Relaxed structures from a DFT study of BCl3 adsorbed on bare Si0.5Ge0.5(100), with buckled dimers (p(2×2))

They can include metastable forms and reference structures, such as a clean host or a free molecule. Learned potentials proposed many of the starting structures, and made any amorphous part.

A slab (BCl3Ge28H16Si28), relaxed in r2SCAN+rVV10 with the first 32 atoms held:
76
Lattice="11.0667 0 0 0 11.0667 0 0 0 31" pbc="T T F"
H 3.598 0.842 5.015
H 9.121 0.841 5.006
H 4.704 1.916 5.021
H 10.257 1.954 5.036
H 0.807 3.582 5.037
H 6.372 3.599 5.017
H 1.93 4.685 5.029
H 7.483 4.721 5.046
H 9.133 6.326 5.044
H 3.584 6.371 5
H 4.724 7.489 5.036
H 10.237 7.505 5.044
H 0.831 9.102 5.049
H 6.342 9.119 5.042
H 1.928 10.234 5.017
H 7.467 10.225 5.018
Ge 2.767 0 5.959
Ge 8.3 0 5.959
Si 0 2.767 5.959
Ge 5.533 2.767 5.959
Ge 2.767 5.533 5.959
Si 8.3 5.533 5.959
Si 0 8.3 5.959
Si 5.533 8.3 5.959
Si 1.383 1.383 7.343
Ge 6.917 1.383 7.343
Si 4.15 4.15 7.343
Ge 9.683 4.15 7.343
Si 1.383 6.917 7.343
Si 6.917 6.917 7.343
Ge 4.15 9.683 7.343
Ge 9.683 9.683 7.343
Si 2.712 2.825 8.676
Si 0.05 5.518 8.7
Ge 5.55 5.517 8.726
Ge 2.769 8.256 8.742
Si 8.242 8.324 8.687
Si 5.53 11.062 8.717
Ge 0.006 0.026 8.767
Ge 8.348 2.727 8.782
Ge 4.081 1.389 9.99
Ge 9.622 6.878 9.962
Si 6.931 4.111 10.066
Si 1.368 4.156 10.144
Si 1.405 9.664 10.063
Si 9.74 1.398 10.222
Ge 4.187 6.909 10.222
Ge 6.892 9.695 10.169
Ge 5.488 2.772 11.407
Si 8.258 5.528 11.353
Ge 11.02 8.281 11.373
Si 2.745 11.039 11.385
Ge 8.309 0.057 11.622
Si 0.05 2.774 11.571
Ge 2.773 5.482 11.633
Si 5.531 8.333 11.634
Si 6.951 6.833 12.806
Si 1.533 1.413 12.87
Ge 9.596 4.17 12.87
Si 9.725 9.66 12.888
Si 4.073 9.762 12.871
Ge 6.986 1.589 13.04
Ge 4.193 4.04 13.024
Ge 1.508 7.107 12.99
Si 4.87 0.748 13.631
Si 10.531 6.181 13.645
Si 0.734 10.441 13.619
Si 6.099 5.051 14.101
Ge 8.774 7.8 14.074
Ge 3.178 2.278 14.517
Ge 2.419 8.891 14.507
Ge 7.904 3.344 14.593
Cl 5.527 5.86 15.954
B 8.263 8.208 16.017
Cl 7.139 9.514 16.309
Cl 8.939 7.317 17.346

A slab (BCl3Ge28H16Si28), relaxed in r2SCAN+rVV10 with the first 32 atoms held:
76
Lattice="11.0667 0 0 0 11.0667 0 0 0 31" pbc="T T F"
H 3.598 0.842 5.015
H 9.121 0.841 5.006
H 4.704 1.916 5.021
H 10.257 1.954 5.036
H 0.807 3.582 5.037
H 6.372 3.599 5.017
H 1.93 4.685 5.029
H 7.483 4.721 5.046
H 9.133 6.326 5.044
H 3.584 6.371 5
H 4.724 7.489 5.036
H 10.237 7.505 5.044
H 0.831 9.102 5.049
H 6.342 9.119 5.042
H 1.928 10.234 5.017
H 7.467 10.225 5.018
Ge 2.767 0 5.959
Ge 8.3 0 5.959
Si 0 2.767 5.959
Ge 5.533 2.767 5.959
Ge 2.767 5.533 5.959
Si 8.3 5.533 5.959
Si 0 8.3 5.959
Si 5.533 8.3 5.959
Si 1.383 1.383 7.343
Ge 6.917 1.383 7.343
Si 4.15 4.15 7.343
Ge 9.683 4.15 7.343
Si 1.383 6.917 7.343
Si 6.917 6.917 7.343
Ge 4.15 9.683 7.343
Ge 9.683 9.683 7.343
Si 2.712 2.826 8.673
Si 0.038 5.525 8.706
Ge 5.535 5.527 8.72
Ge 2.768 8.259 8.745
Si 8.244 8.315 8.681
Si 5.543 11.063 8.719
Ge 0.016 0.031 8.764
Ge 8.348 2.719 8.787
Ge 4.104 1.413 9.992
Si 6.974 4.178 10.041
Ge 9.666 6.946 9.985
Si 1.35 4.137 10.134
Si 1.43 9.694 10.061
Si 9.73 1.37 10.233
Ge 4.165 6.891 10.237
Ge 6.883 9.665 10.161
Si 2.784 0.001 11.386
Ge 5.568 2.809 11.378
Si 8.297 5.559 11.351
Ge 0.034 8.321 11.401
Si 0.048 2.74 11.571
Ge 2.687 5.5 11.636
Si 5.533 8.297 11.637
Ge 8.378 10.986 11.622
Ge 9.682 4.257 12.811
Si 1.47 1.309 12.862
Ge 6.892 1.377 12.922
Si 7.035 6.905 12.86
Si 4.012 9.656 12.881
Ge 4.022 3.958 13.014
Ge 1.32 7.024 13.004
Si 9.642 9.456 13
Si 6.066 4.942 13.629
Si 0.637 10.319 13.603
Si 4.769 0.625 13.663
Ge 7.808 3.316 14.103
Si 10.476 6.098 14.131
Ge 3.093 2.186 14.541
Ge 8.661 7.792 14.531
Ge 2.336 8.79 14.483
B 8.315 2.926 16.048
Cl 11.044 5.317 15.992
Cl 9.488 1.664 16.342
Cl 7.596 3.787 17.376

A slab (BCl3Ge28H16Si28), relaxed in r2SCAN+rVV10 with the first 32 atoms held:
76
Lattice="11.0667 0 0 0 11.0667 0 0 0 31" pbc="T T F"
H 3.598 0.842 5.015
H 9.121 0.841 5.006
H 4.704 1.916 5.021
H 10.257 1.954 5.036
H 0.807 3.582 5.037
H 6.372 3.599 5.017
H 1.93 4.685 5.029
H 7.483 4.721 5.046
H 9.133 6.326 5.044
H 3.584 6.371 5
H 4.724 7.489 5.036
H 10.237 7.505 5.044
H 0.831 9.102 5.049
H 6.342 9.119 5.042
H 1.928 10.234 5.017
H 7.467 10.225 5.018
Ge 2.767 0 5.959
Ge 8.3 0 5.959
Si 0 2.767 5.959
Ge 5.533 2.767 5.959
Ge 2.767 5.533 5.959
Si 8.3 5.533 5.959
Si 0 8.3 5.959
Si 5.533 8.3 5.959
Si 1.383 1.383 7.343
Ge 6.917 1.383 7.343
Si 4.15 4.15 7.343
Ge 9.683 4.15 7.343
Si 1.383 6.917 7.343
Si 6.917 6.917 7.343
Ge 4.15 9.683 7.343
Ge 9.683 9.683 7.343
Si 2.71 2.826 8.677
Si 0.049 5.516 8.701
Ge 5.543 5.518 8.723
Ge 2.767 8.261 8.74
Si 8.246 8.317 8.684
Si 5.535 11.065 8.723
Ge 0.007 0.038 8.759
Ge 8.348 2.72 8.785
Ge 4.096 1.413 9.998
Ge 9.656 6.913 9.965
Si 1.417 9.697 10.045
Si 6.957 4.144 10.056
Si 9.735 1.386 10.234
Si 1.353 4.138 10.151
Ge 4.17 6.893 10.223
Ge 6.889 9.676 10.17
Si 8.316 5.517 11.339
Ge 5.551 2.78 11.416
Ge 0.022 8.302 11.351
Si 2.768 11.053 11.378
Si 0.032 2.761 11.596
Ge 2.723 5.498 11.638
Si 5.523 8.306 11.63
Ge 8.333 11.062 11.631
Si 6.974 6.819 12.799
Si 1.502 1.352 12.867
Ge 9.584 4.182 12.882
Si 9.735 9.579 12.905
Si 4.034 9.701 12.874
Ge 6.963 1.497 13.035
Ge 1.368 7.069 12.969
Ge 4.075 3.996 13.054
Si 0.731 10.363 13.64
Si 4.84 0.669 13.655
Si 6.21 4.783 13.69
Si 10.578 6.023 14.058
Ge 8.793 7.721 14.1
Ge 3.137 2.2 14.538
Ge 2.392 8.794 14.503
Ge 7.922 3.254 14.561
Cl 11.01 5.512 16.032
B 8.314 8.104 16.055
Cl 7.033 7.202 16.824
Cl 9.226 9.274 16.968

A slab (BCl3Ge28H16Si28), relaxed in r2SCAN+rVV10 with the first 32 atoms held:
76
Lattice="11.0667 0 0 0 11.0667 0 0 0 31" pbc="T T F"
H 3.598 0.842 5.015
H 9.121 0.841 5.006
H 4.704 1.916 5.021
H 10.257 1.954 5.036
H 0.807 3.582 5.037
H 6.372 3.599 5.017
H 1.93 4.685 5.029
H 7.483 4.721 5.046
H 9.133 6.326 5.044
H 3.584 6.371 5
H 4.724 7.489 5.036
H 10.237 7.505 5.044
H 0.831 9.102 5.049
H 6.342 9.119 5.042
H 1.928 10.234 5.017
H 7.467 10.225 5.018
Ge 2.767 0 5.959
Ge 8.3 0 5.959
Si 0 2.767 5.959
Ge 5.533 2.767 5.959
Ge 2.767 5.533 5.959
Si 8.3 5.533 5.959
Si 0 8.3 5.959
Si 5.533 8.3 5.959
Si 1.383 1.383 7.343
Ge 6.917 1.383 7.343
Si 4.15 4.15 7.343
Ge 9.683 4.15 7.343
Si 1.383 6.917 7.343
Si 6.917 6.917 7.343
Ge 4.15 9.683 7.343
Ge 9.683 9.683 7.343
Si 5.535 -0.001 8.723
Si 2.709 2.826 8.676
Si 0.05 5.516 8.7
Ge 5.542 5.519 8.725
Ge 2.765 8.262 8.743
Si 8.247 8.316 8.682
Ge 0.007 0.037 8.759
Ge 8.347 2.722 8.785
Ge 4.096 1.414 9.996
Ge 9.658 6.913 9.964
Si 1.353 4.137 10.15
Si 6.957 4.147 10.058
Si 1.419 9.7 10.052
Si 9.738 1.389 10.231
Ge 4.165 6.891 10.227
Ge 6.891 9.674 10.166
Si 8.325 5.514 11.341
Ge 5.552 2.78 11.415
Ge 0.018 8.303 11.356
Si 2.772 11.058 11.382
Si 0.035 2.76 11.596
Ge 2.715 5.497 11.644
Si 5.524 8.305 11.625
Ge 8.332 11.065 11.622
Si 6.964 6.808 12.794
Si 1.51 1.36 12.874
Ge 9.593 4.18 12.882
Si 9.745 9.602 12.905
Si 4.034 9.693 12.87
Ge 6.958 1.487 13.028
Ge 1.35 7.061 12.978
Ge 4.066 3.989 13.055
Si 0.748 10.37 13.636
Si 4.844 0.653 13.653
Si 6.207 4.763 13.668
Si 10.587 5.976 14.119
Ge 8.832 7.691 14.063
Ge 3.149 2.189 14.544
Ge 7.919 3.246 14.542
Ge 2.392 8.791 14.496
B 0.048 5.533 15.999
Cl 8.123 8.299 16.042
Cl 0.325 3.866 16.457
Cl 0.343 6.797 17.161

A slab (BCl3Ge28H16Si28), relaxed in r2SCAN+rVV10 with the first 32 atoms held:
76
Lattice="11.0667 0 0 0 11.0667 0 0 0 31" pbc="T T F"
H 3.598 0.842 5.015
H 9.121 0.841 5.006
H 4.704 1.916 5.021
H 10.257 1.954 5.036
H 0.807 3.582 5.037
H 6.372 3.599 5.017
H 1.93 4.685 5.029
H 7.483 4.721 5.046
H 9.133 6.326 5.044
H 3.584 6.371 5
H 4.724 7.489 5.036
H 10.237 7.505 5.044
H 0.831 9.102 5.049
H 6.342 9.119 5.042
H 1.928 10.234 5.017
H 7.467 10.225 5.018
Ge 2.767 0 5.959
Ge 8.3 0 5.959
Si 0 2.767 5.959
Ge 5.533 2.767 5.959
Ge 2.767 5.533 5.959
Si 8.3 5.533 5.959
Si 0 8.3 5.959
Si 5.533 8.3 5.959
Si 1.383 1.383 7.343
Ge 6.917 1.383 7.343
Si 4.15 4.15 7.343
Ge 9.683 4.15 7.343
Si 1.383 6.917 7.343
Si 6.917 6.917 7.343
Ge 4.15 9.683 7.343
Ge 9.683 9.683 7.343
Si 2.712 2.825 8.676
Si 0.05 5.518 8.7
Ge 5.549 5.517 8.726
Ge 2.769 8.257 8.742
Si 8.242 8.324 8.686
Si 5.53 11.062 8.717
Ge 0.006 0.026 8.767
Ge 8.348 2.727 8.782
Ge 4.081 1.389 9.99
Ge 9.622 6.878 9.961
Si 6.931 4.111 10.066
Si 1.368 4.157 10.144
Si 1.405 9.664 10.063
Si 9.741 1.399 10.222
Ge 4.187 6.909 10.222
Ge 6.892 9.695 10.169
Ge 5.488 2.772 11.407
Si 8.257 5.529 11.353
Ge 11.021 8.28 11.372
Si 2.744 11.039 11.386
Ge 8.309 0.057 11.622
Si 0.05 2.775 11.571
Ge 2.774 5.483 11.634
Si 5.531 8.333 11.634
Si 6.951 6.835 12.806
Si 1.533 1.414 12.87
Ge 9.596 4.173 12.869
Si 9.726 9.66 12.887
Si 4.073 9.763 12.87
Ge 6.986 1.589 13.04
Ge 4.194 4.041 13.024
Ge 1.509 7.109 12.991
Si 4.87 0.749 13.632
Si 10.532 6.183 13.647
Si 0.734 10.442 13.619
Si 6.1 5.052 14.101
Ge 8.774 7.801 14.074
Ge 3.179 2.279 14.518
Ge 2.419 8.893 14.507
Ge 7.906 3.344 14.592
Cl 5.53 5.858 15.956
B 8.251 8.226 16.009
Cl 7.104 9.518 16.276
Cl 8.936 7.369 17.355

A slab (BCl3Ge28H16Si28), relaxed in r2SCAN+rVV10 with the first 32 atoms held:
76
Lattice="11.0667 0 0 0 11.0667 0 0 0 31" pbc="T T F"
H 3.598 0.842 5.015
H 9.121 0.841 5.006
H 4.704 1.916 5.021
H 10.257 1.954 5.036
H 0.807 3.582 5.037
H 6.372 3.599 5.017
H 1.93 4.685 5.029
H 7.483 4.721 5.046
H 9.133 6.326 5.044
H 3.584 6.371 5
H 4.724 7.489 5.036
H 10.237 7.505 5.044
H 0.831 9.102 5.049
H 6.342 9.119 5.042
H 1.928 10.234 5.017
H 7.467 10.225 5.018
Ge 2.767 0 5.959
Ge 8.3 0 5.959
Si 0 2.767 5.959
Ge 5.533 2.767 5.959
Ge 2.767 5.533 5.959
Si 8.3 5.533 5.959
Si 0 8.3 5.959
Si 5.533 8.3 5.959
Si 1.383 1.383 7.343
Ge 6.917 1.383 7.343
Si 4.15 4.15 7.343
Ge 9.683 4.15 7.343
Si 1.383 6.917 7.343
Si 6.917 6.917 7.343
Ge 4.15 9.683 7.343
Ge 9.683 9.683 7.343
Si 2.709 2.83 8.671
Si 0.04 5.526 8.703
Ge 5.544 5.519 8.722
Ge 2.771 8.252 8.74
Si 8.242 8.325 8.687
Si 5.54 11.063 8.717
Ge 0.009 0.029 8.765
Ge 8.349 2.714 8.787
Ge 4.099 1.411 9.979
Ge 9.647 6.921 9.978
Si 1.422 9.679 10.049
Si 1.348 4.145 10.136
Si 6.959 4.145 10.051
Si 9.731 1.375 10.239
Ge 4.181 6.899 10.229
Ge 6.887 9.684 10.175
Ge 5.541 2.787 11.399
Si 8.283 5.542 11.354
Ge 11.053 8.329 11.397
Si 2.775 11.056 11.351
Si 0.042 2.758 11.574
Ge 2.72 5.495 11.623
Si 5.535 8.308 11.641
Ge 8.344 11.044 11.653
Si 1.484 1.313 12.823
Si 7.013 6.877 12.848
Ge 9.62 4.193 12.869
Si 4.05 9.731 12.855
Ge 6.971 1.516 13.009
Ge 4.045 3.981 13.04
Ge 1.445 7.083 13.02
Si 9.633 9.505 12.996
Si 4.851 0.696 13.645
Si 6.16 4.844 13.632
Si 0.627 10.363 13.631
Si 10.387 6.295 13.659
Ge 3.103 2.177 14.521
Ge 7.878 3.32 14.492
Ge 8.653 7.802 14.487
Ge 2.39 8.878 14.511
Cl 10.713 1.598 16.095
Cl 8.12 0.057 16.251
B 9.106 1.401 16.779
Cl 8.625 2.367 18.142

A slab (BCl3Ge28H16Si28), relaxed in r2SCAN+rVV10 with the first 32 atoms held:
76
Lattice="11.0667 0 0 0 11.0667 0 0 0 31" pbc="T T F"
H 3.598 0.842 5.015
H 9.121 0.841 5.006
H 4.704 1.916 5.021
H 10.257 1.954 5.036
H 0.807 3.582 5.037
H 6.372 3.599 5.017
H 1.93 4.685 5.029
H 7.483 4.721 5.046
H 9.133 6.326 5.044
H 3.584 6.371 5
H 4.724 7.489 5.036
H 10.237 7.505 5.044
H 0.831 9.102 5.049
H 6.342 9.119 5.042
H 1.928 10.234 5.017
H 7.467 10.225 5.018
Ge 2.767 0 5.959
Ge 8.3 0 5.959
Si 0 2.767 5.959
Ge 5.533 2.767 5.959
Ge 2.767 5.533 5.959
Si 8.3 5.533 5.959
Si 0 8.3 5.959
Si 5.533 8.3 5.959
Si 1.383 1.383 7.343
Ge 6.917 1.383 7.343
Si 4.15 4.15 7.343
Ge 9.683 4.15 7.343
Si 1.383 6.917 7.343
Si 6.917 6.917 7.343
Ge 4.15 9.683 7.343
Ge 9.683 9.683 7.343
Si 2.712 2.824 8.67
Si 0.042 5.518 8.698
Ge 5.549 5.514 8.729
Ge 2.766 8.262 8.739
Si 8.248 8.317 8.686
Si 5.541 11.062 8.717
Ge 11.065 0.042 8.761
Ge 8.349 2.719 8.793
Ge 4.101 1.408 9.981
Ge 9.649 6.902 9.973
Si 1.407 9.69 10.036
Si 1.347 4.136 10.134
Si 6.959 4.139 10.074
Ge 4.181 6.908 10.222
Ge 6.902 9.69 10.169
Si 9.728 1.385 10.254
Si 2.736 0.019 11.336
Ge 11.021 8.345 11.346
Ge 5.533 2.775 11.418
Si 8.283 5.548 11.376
Si 0.049 2.765 11.597
Ge 2.737 5.48 11.604
Si 5.556 8.303 11.627
Ge 8.345 11.045 11.666
Si 4.098 9.79 12.787
Si 1.504 1.332 12.851
Ge 9.594 4.171 12.904
Si 7.038 6.909 12.877
Ge 1.339 7.009 12.925
Si 9.702 9.513 12.949
Ge 6.967 1.51 13.043
Ge 4.078 4.009 13.051
Si 4.827 0.748 13.688
Si 6.196 4.867 13.656
Si 10.3 6.289 13.7
Si 0.448 10.613 13.989
Ge 2.268 8.945 14.097
Ge 3.087 2.241 14.543
Ge 8.655 7.891 14.497
Ge 7.874 3.303 14.552
Cl 11.055 0.091 15.951
B 2.725 8.593 16.064
Cl 4.048 9.452 16.81
Cl 1.761 7.49 17.004

A slab (BCl3Ge28H16Si28), relaxed in r2SCAN+rVV10 with the first 32 atoms held:
76
Lattice="11.0667 0 0 0 11.0667 0 0 0 31" pbc="T T F"
H 3.598 0.842 5.015
H 9.121 0.841 5.006
H 4.704 1.916 5.021
H 10.257 1.954 5.036
H 0.807 3.582 5.037
H 6.372 3.599 5.017
H 1.93 4.685 5.029
H 7.483 4.721 5.046
H 9.133 6.326 5.044
H 3.584 6.371 5
H 4.724 7.489 5.036
H 10.237 7.505 5.044
H 0.831 9.102 5.049
H 6.342 9.119 5.042
H 1.928 10.234 5.017
H 7.467 10.225 5.018
Ge 2.767 0 5.959
Ge 8.3 0 5.959
Si 0 2.767 5.959
Ge 5.533 2.767 5.959
Ge 2.767 5.533 5.959
Si 8.3 5.533 5.959
Si 0 8.3 5.959
Si 5.533 8.3 5.959
Si 1.383 1.383 7.343
Ge 6.917 1.383 7.343
Si 4.15 4.15 7.343
Ge 9.683 4.15 7.343
Si 1.383 6.917 7.343
Si 6.917 6.917 7.343
Ge 4.15 9.683 7.343
Ge 9.683 9.683 7.343
Si 2.711 2.826 8.672
Si 0.033 5.526 8.701
Ge 5.544 5.514 8.726
Ge 2.769 8.264 8.736
Si 8.244 8.322 8.691
Si 5.547 11.054 8.714
Ge 0.012 0.03 8.767
Ge 8.345 2.72 8.788
Ge 4.076 1.368 9.967
Ge 9.631 6.902 9.985
Si 6.943 4.127 10.071
Si 1.352 4.153 10.13
Si 1.395 9.652 10.059
Si 9.733 1.387 10.232
Ge 4.19 6.918 10.212
Ge 6.905 9.695 10.182
Ge 5.506 2.736 11.384
Si 8.26 5.529 11.383
Ge 11.008 8.319 11.395
Si 2.749 11.039 11.354
Si 0.03 2.79 11.568
Ge 2.692 5.558 11.594
Si 5.547 8.313 11.636
Ge 8.383 11.046 11.661
Si 1.411 1.275 12.779
Ge 4.156 4.136 12.939
Ge 9.633 4.228 12.892
Si 7.064 6.958 12.886
Si 4.047 9.714 12.851
Ge 7.042 1.557 13.01
Ge 1.456 7.143 13.022
Si 9.746 9.556 12.98
Si 4.993 0.597 13.625
Si 10.403 6.35 13.65
Si 6.277 4.917 13.665
Ge 3.223 2.186 14.093
Si 0.533 10.561 14.053
Ge 8.713 7.897 14.486
Ge 2.394 8.91 14.541
Ge 7.932 3.332 14.556
Cl 11.01 0.291 15.907
B 2.699 2.585 16.033
Cl 1.558 3.879 16.314
Cl 3.38 1.706 17.367

A slab (BCl3Ge28H16Si28), relaxed in r2SCAN+rVV10 with the first 32 atoms held:
76
Lattice="11.0667 0 0 0 11.0667 0 0 0 31" pbc="T T F"
H 3.598 0.842 5.015
H 9.121 0.841 5.006
H 4.704 1.916 5.021
H 10.257 1.954 5.036
H 0.807 3.582 5.037
H 6.372 3.599 5.017
H 1.93 4.685 5.029
H 7.483 4.721 5.046
H 9.133 6.326 5.044
H 3.584 6.371 5
H 4.724 7.489 5.036
H 10.237 7.505 5.044
H 0.831 9.102 5.049
H 6.342 9.119 5.042
H 1.928 10.234 5.017
H 7.467 10.225 5.018
Ge 2.767 0 5.959
Ge 8.3 0 5.959
Si 0 2.767 5.959
Ge 5.533 2.767 5.959
Ge 2.767 5.533 5.959
Si 8.3 5.533 5.959
Si 0 8.3 5.959
Si 5.533 8.3 5.959
Si 1.383 1.383 7.343
Ge 6.917 1.383 7.343
Si 4.15 4.15 7.343
Ge 9.683 4.15 7.343
Si 1.383 6.917 7.343
Si 6.917 6.917 7.343
Ge 4.15 9.683 7.343
Ge 9.683 9.683 7.343
Si 5.534 -0.001 8.722
Si 2.709 2.826 8.677
Si 0.049 5.515 8.699
Ge 5.544 5.518 8.724
Ge 2.767 8.261 8.74
Si 8.245 8.318 8.683
Ge 0.006 0.039 8.76
Ge 8.347 2.721 8.785
Ge 4.096 1.413 9.998
Ge 9.656 6.913 9.96
Si 1.42 9.699 10.045
Si 6.958 4.146 10.059
Si 9.735 1.388 10.236
Si 1.352 4.138 10.151
Ge 4.169 6.893 10.224
Ge 6.887 9.676 10.168
Si 8.318 5.523 11.339
Ge 0.028 8.296 11.346
Ge 5.552 2.779 11.416
Si 2.769 11.055 11.379
Si 0.03 2.765 11.6
Ge 2.721 5.496 11.637
Si 5.52 8.308 11.628
Ge 8.332 11.061 11.63
Si 6.968 6.82 12.794
Si 1.496 1.347 12.868
Ge 9.587 4.195 12.885
Si 9.733 9.566 12.891
Si 4.036 9.704 12.875
Ge 6.962 1.496 13.036
Ge 1.371 7.07 12.971
Ge 4.065 3.988 13.054
Si 0.725 10.356 13.639
Si 4.84 0.668 13.662
Si 6.2 4.778 13.67
Si 10.584 6.032 14.073
Ge 8.786 7.707 14.11
Ge 3.131 2.193 14.543
Ge 2.393 8.798 14.501
Ge 7.915 3.263 14.552
B 8.189 8.452 15.922
Cl 11.039 5.498 16.031
Cl 6.485 8.541 16.313
Cl 9.372 9.065 17.044

A slab (BCl3Ge28H16Si28), relaxed in r2SCAN+rVV10 with the first 32 atoms held:
76
Lattice="11.0667 0 0 0 11.0667 0 0 0 31" pbc="T T F"
H 3.598 0.842 5.015
H 9.121 0.841 5.006
H 4.704 1.916 5.021
H 10.257 1.954 5.036
H 0.807 3.582 5.037
H 6.372 3.599 5.017
H 1.93 4.685 5.029
H 7.483 4.721 5.046
H 9.133 6.326 5.044
H 3.584 6.371 5
H 4.724 7.489 5.036
H 10.237 7.505 5.044
H 0.831 9.102 5.049
H 6.342 9.119 5.042
H 1.928 10.234 5.017
H 7.467 10.225 5.018
Ge 2.767 0 5.959
Ge 8.3 0 5.959
Si 0 2.767 5.959
Ge 5.533 2.767 5.959
Ge 2.767 5.533 5.959
Si 8.3 5.533 5.959
Si 0 8.3 5.959
Si 5.533 8.3 5.959
Si 1.383 1.383 7.343
Ge 6.917 1.383 7.343
Si 4.15 4.15 7.343
Ge 9.683 4.15 7.343
Si 1.383 6.917 7.343
Si 6.917 6.917 7.343
Ge 4.15 9.683 7.343
Ge 9.683 9.683 7.343
Si 2.709 2.826 8.677
Si 0.05 5.516 8.7
Ge 5.542 5.519 8.724
Ge 2.767 8.261 8.741
Si 8.245 8.317 8.683
Si 5.535 11.065 8.722
Ge 0.008 0.037 8.76
Ge 8.348 2.72 8.784
Ge 4.096 1.412 9.997
Ge 9.657 6.913 9.962
Si 1.418 9.695 10.048
Si 6.956 4.143 10.055
Si 9.735 1.387 10.233
Si 1.353 4.138 10.151
Ge 4.168 6.892 10.227
Ge 6.889 9.676 10.168
Si 8.322 5.512 11.336
Ge 5.551 2.779 11.414
Ge 0.019 8.301 11.352
Si 2.771 11.053 11.379
Si 0.033 2.761 11.596
Ge 2.718 5.498 11.643
Si 5.525 8.306 11.63
Ge 8.332 11.065 11.627
Si 6.985 6.82 12.791
Si 1.507 1.356 12.868
Ge 9.584 4.178 12.884
Si 9.731 9.584 12.899
Si 4.033 9.698 12.876
Ge 6.958 1.492 13.032
Ge 1.355 7.063 12.976
Ge 4.079 3.998 13.052
Si 0.73 10.368 13.631
Si 4.839 0.664 13.659
Si 6.217 4.782 13.684
Si 10.569 6.012 14.077
Ge 8.811 7.727 14.11
Ge 3.139 2.202 14.54
Ge 2.382 8.795 14.497
Ge 7.919 3.246 14.557
B 7.979 8.242 15.909
Cl 11.021 5.483 16.037
Cl 7.785 9.924 16.345
Cl 7.373 6.996 16.965
